Relaxed surfaces of Ta3OsSb6Ir4Y3Pt (Pmm2)

Miller indices refer to the conventional cell with roughly a = 4.5 Å, b = 13.6 Å, c = 6.4 Å. A slab's termination, or an adsorbate's site, needn't be the most stable one. Unless it was free, the lattice is the bulk crystal's, which may come from another functional.

A (010) slab (4 Ir, 1 Os, 1 Pt, 6 Sb, 3 Ta and 3 Y atoms), relaxed in r2SCAN with the first 6 atoms held:
18
Lattice="4.4927 0 0 0 6.3728 0 0 0 26.5158" pbc="T T F"
Sb 2.246 6.354 12.244
Ta 2.246 3.206 12.274
Ir 0 4.717 12.371
Os 2.246 1.557 14.423
Sb 0 3.058 14.423
Ta 0 6.328 14.423
Sb 2.246 0.144 7.504
Y 2.246 3.211 7.686
Pt 0 4.865 7.838
Y 0 0.069 9.963
Sb 0 3.236 10.023
Ir 2.246 1.813 10.212
Ir 0 4.747 16.472
Ta 2.246 3.214 16.573
Sb 2.246 6.334 16.603
Ir 2.246 1.769 18.508
Y 0 0.072 18.897
Sb 0 3.3 18.927

A (010) slab (8 Ir, 2 Os, 2 Pt, 12 Sb, 6 Ta and 6 Y atoms), relaxed in r2SCAN:
36
Lattice="4.4927 0 0 0 12.7456 0 0 0 28.8463" pbc="T T F"
Sb 2.246 6.407 7.722
Y 2.246 3.147 7.771
Pt 0 4.829 7.894
Y 0 0.008 9.838
Y 0 6.488 10.009
Sb 0 9.653 9.956
Sb 0 3.214 10.097
Ir 2.246 1.786 10.218
Ir 2.246 8.19 10.241
Sb 2.246 12.738 12.214
Ta 2.246 3.248 12.296
Sb 2.246 6.396 12.277
Ta 2.246 9.625 12.253
Ir 0 11.147 12.348
Ir 0 4.744 12.398
Ta 0 0.004 14.396
Os 2.246 1.594 14.402
Os 2.246 7.967 14.444
Sb 0 9.468 14.39
Sb 0 3.095 14.456
Ta 0 6.377 14.45
Ir 0 11.117 16.448
Ir 0 4.774 16.498
Ta 2.246 9.62 16.55
Sb 2.246 0.024 16.569
Ta 2.246 3.253 16.593
Sb 2.246 6.365 16.632
Ir 2.246 1.818 18.605
Ir 2.246 8.159 18.629
Sb 0 9.587 18.749
Y 0 0.116 18.837
Sb 0 3.281 18.89
Y 0 6.381 19.008
Pt 0 11.202 20.952
Sb 2.246 0.034 21.125
Y 2.246 9.52 21.075

A (100) slab (12 Ir, 3 Os, 3 Pt, 18 Sb, 9 Ta and 9 Y atoms), relaxed in r2SCAN with the first 18 atoms held:
54
Lattice="6.3728 0 0 0 13.5463 0 0 0 26.5318" pbc="T T F"
Sb 3.058 0 12.143
Ta 6.328 0 12.143
Ir 4.717 2.052 12.143
Y 0.084 4.443 12.143
Sb 3.275 4.413 12.143
Pt 4.874 6.773 12.143
Y 0.084 9.104 12.143
Sb 3.275 9.133 12.143
Ir 4.717 11.494 12.143
Os 1.557 0 14.389
Ta 3.206 2.149 14.389
Sb 6.354 2.179 14.389
Ir 1.793 4.213 14.389
Sb 0.158 6.773 14.389
Y 3.249 6.773 14.389
Ir 1.793 9.333 14.389
Ta 3.206 11.397 14.389
Sb 6.354 11.367 14.389
Y 0.111 4.371 7.542
Sb 3.283 4.367 7.476
Y 0.111 9.175 7.542
Sb 3.283 9.179 7.476
Sb 2.911 0 7.569
Pt 4.911 6.773 7.687
Ta 6.287 0 7.928
Ir 4.737 2.048 7.945
Ir 4.737 11.498 7.945
Sb 0.233 6.773 9.792
Y 3.322 6.773 9.804
Ta 3.184 2.151 9.905
Ir 1.751 4.28 9.852
Ir 1.751 9.266 9.852
Ta 3.184 11.395 9.905
Os 1.484 0 9.971
Sb 0.023 2.241 9.96
Sb 0.023 11.305 9.96
Sb 3.106 0 16.534
Ta 6.35 0 16.637
Ir 4.675 2.096 16.58
Ir 4.675 11.451 16.58
Y 0.114 4.435 16.734
Sb 3.303 4.464 16.662
Pt 4.825 6.773 16.706
Y 0.114 9.111 16.734
Sb 3.303 9.082 16.662
Os 1.571 0 18.616
Ta 3.162 2.114 18.675
Ta 3.162 11.432 18.675
Ir 1.784 4.175 18.798
Ir 1.784 9.371 18.798
Y 3.287 6.773 19.027
Sb 6.169 2.119 19.057
Sb 0.149 6.773 19.119
Sb 6.169 11.428 19.057

A (132) slab (20 Ir, 5 Os, 5 Pt, 30 Sb, 15 Ta and 15 Y atoms), relaxed in r2SCAN with the first 18 atoms held:
90
Lattice="11.016 0 0 -0.0221 15.6301 0 0 0 24.7495" pbc="T T F"
Sb 9.098 1.349 12.211
Ir 2.707 3.749 12.155
Sb 5.486 3.841 12.25
Ta 3.638 1.315 12.27
Os 6.398 1.311 12.276
Ta 0 3.799 12.261
Ir 10.199 6.163 12.293
Sb 1.873 6.381 12.314
Y 7.378 6.409 12.325
Y 3.69 9.086 12.346
Sb 1.799 14.397 12.328
Sb 9.253 9.047 12.414
Pt 6.462 9.073 12.369
Y 0.027 11.745 12.398
Sb 5.537 11.769 12.416
Ta 7.329 14.408 12.37
Ir 10.036 14.525 12.36
Ir 2.848 11.897 12.594
Sb 5.436 4.058 7.543
Sb 9.272 8.94 7.48
Sb 1.744 6.352 7.634
Sb 1.99 14.612 7.645
Sb 9.17 1.52 7.671
Y 3.8 8.951 7.691
Sb 5.707 11.673 7.666
Y 0.073 11.814 7.762
Y 7.334 14.429 7.839
Ir 9.924 6.204 7.946
Pt 2.888 11.696 7.914
Os 2.657 3.8 8.017
Ta 10.943 3.84 7.996
Ta 7.343 6.366 7.959
Ir 6.611 8.736 7.967
Ta 3.642 1.412 8.058
Ir 6.259 1.511 8.076
Ir 10.255 14.613 8.108
Ta 7.281 2.57 10.037
Ta 3.634 5.082 9.966
Ir 6.363 5.06 9.957
Ir 2.848 7.552 10.005
Y 10.99 7.706 9.996
Sb 1.925 10.277 10.015
Y 7.379 10.391 10.024
Pt 10.207 10.492 10.013
Ta 0.008 0.037 10.124
Sb 5.492 0.006 10.115
Ir 2.738 0.174 10.132
Sb 1.715 2.574 10.065
Os 10.078 2.593 10.076
Sb 9.1 5.056 10.115
Sb 5.488 7.663 10.072
Y 3.697 13.015 10.078
Sb 9.219 13.112 10.085
Ir 6.561 13.213 10.294
Sb 5.417 0.03 14.388
Ir 10.05 2.517 14.416
Ta 10.968 0.016 14.549
Os 2.755 0.078 14.48
Sb 1.747 2.549 14.477
Ta 7.355 2.541 14.532
Sb 9.115 13.053 14.486
Ir 6.39 13.246 14.534
Ir 6.556 4.959 14.607
Y 3.704 5.106 14.622
Sb 9.222 5.088 14.63
Ta 3.626 13.131 14.627
Sb 5.597 7.69 14.725
Y 0.027 7.775 14.691
Pt 2.848 7.84 14.722
Sb 1.89 10.43 14.666
Y 7.319 10.422 14.731
Ir 10.202 10.596 14.79
Ir 6.367 1.189 16.475
Os 10.006 14.369 16.511
Ta 3.688 1.233 16.563
Ir 2.851 3.581 16.634
Ir 2.636 12.033 16.614
Ta 7.319 14.415 16.551
Ta -0.002 11.92 16.667
Sb 9.121 1.314 16.848
Pt 10.223 6.445 16.832
Ir 6.537 9.063 16.794
Y 0.068 3.771 16.943
Sb 1.787 14.625 16.918
Sb 5.583 3.734 17.004
Y 7.398 6.449 17.003
Y 3.767 9.213 16.993
Sb 5.527 12.102 16.991
Sb 2.025 6.366 17.145
Sb 9.352 9.342 17.154

A (101) slab (12 Ir, 3 Os, 3 Pt, 18 Sb, 9 Ta and 9 Y atoms), relaxed in r2SCAN with the first 18 atoms held:
54
Lattice="7.7973 0 0 0 13.5463 0 0 0 24.6027" pbc="T T F"
Sb 2.499 0 11.322
Sb 6.488 2.179 11.385
Sb 2.677 4.413 11.447
Sb 2.677 9.133 11.447
Sb 6.488 11.367 11.385
Sb 6.632 6.773 11.487
Os 7.775 0 12.293
Ir 3.855 2.052 12.278
Ir 3.855 11.494 12.278
Ir 0.171 4.213 12.429
Pt 3.983 6.773 12.368
Ir 0.171 9.333 12.429
Ta 5.172 0 13.206
Ta 1.326 2.149 13.243
Ta 1.326 11.397 13.243
Y 5.277 4.443 13.281
Y 1.361 6.773 13.268
Y 5.277 9.104 13.281
Sb 5.22 4.341 7.704
Sb 5.22 9.206 7.704
Sb 1.568 6.773 7.758
Sb 5.094 0 7.869
Sb 1.256 2.214 7.98
Pt 6.586 6.773 7.962
Sb 1.256 11.332 7.98
Os 2.555 0 8.732
Ir 2.763 4.314 8.727
Ir 2.763 9.232 8.727
Ir 6.405 2.108 8.758
Ir 6.405 11.438 8.758
Y 7.784 4.639 9.525
Y 4.137 6.773 9.501
Y 7.784 8.907 9.525
Ta 7.74 0 9.562
Ta 3.901 2.193 9.567
Ta 3.901 11.353 9.567
Sb 7.721 0 14.968
Sb 3.871 2.224 15.071
Sb 3.871 11.323 15.071
Sb 0.098 4.46 15.175
Sb 0.098 9.087 15.175
Sb 4.032 6.773 15.265
Os 5.182 0 15.865
Ir 1.256 2.072 15.894
Ir 1.256 11.475 15.894
Ir 5.341 4.264 16.1
Ir 5.341 9.282 16.1
Pt 1.401 6.773 16.155
Ta 2.6 0 16.617
Ta 6.526 2.134 16.657
Ta 6.526 11.413 16.657
Y 2.666 4.375 17.086
Y 6.559 6.773 17.07
Y 2.666 9.171 17.086

A (130) slab (32 Ir, 8 Os, 8 Pt, 48 Sb, 24 Ta and 24 Y atoms), relaxed in r2SCAN:
144
Lattice="12.7456 0 0 0 19.1093 0 0 0 28.0393" pbc="T T F"
Pt 11.307 11.189 7.907
Ir 8.266 14.789 8.031
Ir 1.997 14.824 8.077
Os 7.853 1.517 8.157
Ir 11.132 17.556 8.207
Ir 4.678 17.82 8.273
Sb 0.243 9.464 8.941
Y 0.036 6.095 8.992
Sb 9.595 6.124 8.993
Sb 3.234 6.194 8.98
Y 6.453 6.363 9.045
Y 3.319 9.698 9.042
Sb 6.487 9.663 8.996
Y 9.55 9.471 9.07
Sb 3.439 12.924 9.149
Y 6.489 12.865 9.141
Sb 9.715 12.897 9.119
Sb 2.817 0.318 9.165
Sb 12.568 2.851 9.178
Y 0.214 12.905 9.183
Sb 6.238 3.185 9.28
Sb 6.392 16.104 9.287
Ta 9.45 2.998 9.437
Sb 0.103 16.035 9.358
Sb 9.415 19.044 9.382
Ta 3.429 3.175 9.497
Ta 9.603 16.037 9.542
Ta 6.321 0.056 9.598
Ta 3.254 16.216 9.573
Ta 12.612 19.064 9.598
Pt 11.293 7.903 10.594
Pt 4.826 7.985 10.644
Ir 1.694 4.514 10.651
Ir 8.025 4.608 10.73
Ir 1.884 11.426 10.864
Ir 8.219 11.432 10.857
Ir 10.948 1.376 10.991
Ir 4.658 1.471 10.992
Ir 4.8 14.539 11.007
Ir 11.168 14.471 10.991
Os 7.938 17.509 11.071
Os 1.537 17.58 11.073
Y 0.092 9.63 12.206
Y 6.464 9.644 12.239
Sb 0.123 6.348 12.284
Y 3.245 6.377 12.273
Sb 6.484 6.394 12.328
Y 9.636 6.397 12.29
Sb 9.652 9.643 12.317
Sb 3.279 9.652 12.316
Y 0.018 3.117 12.438
Sb 0.07 12.816 12.404
Sb 6.428 12.838 12.383
Ta 9.608 12.839 12.384
Ta 3.244 12.88 12.384
Y 6.409 3.135 12.509
Sb 9.548 3.148 12.512
Sb 3.169 3.152 12.518
Ta 6.352 15.958 12.52
Ta 12.733 15.956 12.517
Ta 3.19 19.057 12.531
Sb 9.517 15.921 12.559
Sb 3.129 15.964 12.55
Ta 9.529 19.023 12.582
Sb 6.345 19.065 12.621
Sb 12.693 19.076 12.63
Ir 1.754 1.427 14.018
Ir 8.126 1.42 14.049
Pt 4.796 4.81 14.029
Pt 11.169 4.793 14.01
Ir 1.754 8.183 13.991
Ir 8.127 8.176 14.021
Ir 4.735 11.338 13.965
Ir 11.103 11.311 13.971
Os 7.951 14.34 14.026
Os 1.578 14.372 14.014
Ir 4.73 17.401 14.069
Ir 11.108 17.374 14.074
Sb 6.321 9.636 15.41
Sb 12.718 9.647 15.418
Y 0.036 6.468 15.53
Sb 3.176 6.455 15.527
Sb 9.542 6.45 15.521
Ta 3.156 9.689 15.458
Ta 9.563 9.655 15.508
Sb 9.502 12.748 15.489
Sb 3.144 12.791 15.48
Ta 6.36 12.756 15.523
Ta 12.725 12.754 15.519
Y 6.391 6.486 15.602
Sb 6.443 15.896 15.635
Sb 0.111 3.209 15.711
Y 3.264 3.206 15.75
Ta 9.617 15.833 15.655
Sb 0.056 15.874 15.656
Ta 3.235 15.873 15.656
Sb 3.279 19.069 15.723
Sb 9.652 19.06 15.723
Y 9.618 3.225 15.766
Sb 6.496 3.255 15.756
Y 0.091 19.068 15.8
Y 6.465 19.082 15.833
Ir 11.031 8.132 17.048
Ir 4.575 8.227 17.048
Os 7.909 11.132 16.967
Os 1.565 11.203 16.968
Ir 4.795 14.241 17.048
Ir 11.173 14.173 17.032
Ir 1.846 17.28 17.183
Ir 8.257 17.286 17.175
Ir 1.652 4.995 17.309
Pt 11.199 1.617 17.395
Pt 4.92 1.7 17.446
Ir 8.067 5.089 17.388
Ta 12.693 9.547 18.442
Ta 6.24 9.648 18.441
Ta 9.802 6.428 18.543
Ta 9.627 12.496 18.466
Ta 3.23 12.675 18.497
Ta 3.077 6.605 18.602
Sb 3.042 9.668 18.658
Sb 6.476 12.677 18.682
Sb 12.611 6.418 18.76
Sb 0.019 12.608 18.752
Sb 6.195 6.752 18.862
Sb 9.19 9.285 18.874
Y 0.116 15.847 18.898
Sb 3.342 15.815 18.92
Y 6.586 15.807 18.856
Sb 9.811 15.788 18.891
Y 3.177 0.132 18.97
Y 0.08 3.24 18.994
Sb 3.222 3.479 19.046
Y 6.409 3.507 19.048
Sb 0.114 19.049 19.043
Y 9.692 19.014 18.997
Sb 6.616 0.138 19.098
Sb 9.606 3.409 19.059
Ir 11.051 10.892 19.767
Ir 4.759 11.156 19.832
Os 1.48 8.086 19.882
Ir 1.893 13.923 20.008
Ir 8.37 13.888 19.962
Pt 4.934 17.523 20.132
